Relaxed point defects in Zr2V2C3 (C2/m)

Each is one defect in a periodic cell, named by the atoms that it adds and removes. Nearby atoms may have rearranged, and its site needn't be the most stable one. Unless it was free, the lattice is the bulk crystal's, which may come from another functional.

One interstitial He atom (C27HeV18Zr18), relaxed in r2SCAN with the lattice free:
64
Lattice="0 9.5384 0 7.1645 -4.7692 -5.0722 -9.2224 0 -4.9858" pbc="T T T"
C 0.24 -3.188 -8.73
C 0.235 -0.001 -8.742
C 0.24 3.186 -8.73
V -0.991 -1.581 -8.366
V -0.991 1.579 -8.366
V -0.984 4.768 -8.356
He 1.778 4.768 -7.238
V 0.541 -3.101 -6.721
V -4.85 -1.598 -6.726
V 0.606 -0.001 -6.742
V -4.85 1.596 -6.726
V 0.541 3.099 -6.721
V -4.857 4.768 -6.707
C -6.077 -0.001 -6.356
C -0.626 4.768 -6.364
C -0.641 -1.572 -6.348
C -0.641 1.569 -6.348
C -6.077 3.179 -6.335
C -6.077 6.358 -6.335
Zr 3.181 -1.592 -5.865
Zr 3.181 1.59 -5.865
Zr -2.267 -0.001 -5.845
Zr -7.734 1.591 -5.808
Zr -2.288 3.179 -5.823
Zr -7.735 4.768 -5.809
Zr 3.259 4.768 -5.807
Zr -2.288 6.357 -5.823
Zr -7.734 7.945 -5.808
C 1.687 3.18 -5.052
C 7.162 4.768 -5.071
C 1.687 6.356 -5.052
C 1.688 -0.001 -5.049
C -3.768 1.592 -5.021
C -3.775 4.768 -5.006
C -3.768 7.944 -5.021
Zr 5.665 -3.177 -4.252
Zr -5.249 -0.001 -4.284
Zr 5.654 -0.001 -4.258
Zr 5.665 3.175 -4.252
Zr 0.2 -1.588 -4.212
Zr 0.2 1.586 -4.212
Zr -5.272 3.178 -4.189
Zr 0.191 4.768 -4.23
Zr -5.272 6.358 -4.189
C 4.002 -1.592 -3.731
C -1.454 -0.001 -3.693
C 4.002 1.59 -3.731
C -1.464 3.176 -3.692
C 4.019 4.768 -3.707
C -1.464 6.36 -3.692
V 2.779 -0.001 -3.349
V -2.68 1.573 -3.315
V 2.782 3.17 -3.342
V -2.683 4.768 -3.308
V 2.782 6.366 -3.342
V -2.68 7.963 -3.315
V -1.073 -0.001 -1.697
V -1.095 3.175 -1.701
V -1.095 6.361 -1.701
C -2.304 1.591 -1.319
C -2.32 4.768 -1.324
C -2.304 7.945 -1.319
C -0.008 3.181 -0.004
C -0.008 6.355 -0.004
